Relaxed structures: Fm-3m Al(100) on Pnma FeB(210)

4 cells of Al(100) on 1 of FeB(210), with [001] along [001]; the film is strained by +2.2% and +0.6% in the plane and −1.4% along its normal. The learned potential PET-MAD placed the film on the substrate, for up to three pairs of terminations. DFT then relaxed up to 6 Å on each side of the interface, with the rest of the substrate held and the rest of the film rigid, and the same atoms of each slab alone.

The strained slab of Fm-3m Al(100) alone (Al24), relaxed in r2SCAN+rVV10:
24
Lattice="4.0674 0 0 0 8.0003 0 0 0 23.04" pbc="T T F"
Al 3.051 0.055 6.434
Al 1.017 2.055 6.434
Al 3.051 4.055 6.434
Al 1.017 6.055 6.434
Al 1.017 0.055 8.435
Al 3.051 2.055 8.435
Al 1.017 4.055 8.435
Al 3.051 6.055 8.435
Al 3.051 0.055 10.425
Al 1.017 2.055 10.425
Al 3.051 4.055 10.425
Al 1.017 6.055 10.425
Al 1.017 0.055 12.519
Al 3.05 2.055 12.519
Al 1.017 4.055 12.519
Al 3.05 6.055 12.519
Al 3.051 0.054 14.509
Al 1.017 2.054 14.509
Al 3.051 4.054 14.509
Al 1.017 6.054 14.509
Al 1.018 0.053 16.517
Al 3.052 2.053 16.517
Al 1.018 4.053 16.517
Al 3.052 6.053 16.517
